Relaxed crystal structures

Cu2HgAlS4 (I-42m), relaxed in r2SCAN:
{"group": "I-42m", "cell": {"a": 5.45, "c": 10.659}, "sites": [["Cu", "4d", 0, 0.5, 0.25], ["Hg", "2a", 0, 0, 0], ["Al", "2b", 0, 0, 0.5], ["S", "8i", 0.228, 0.228, 0.3657]]}
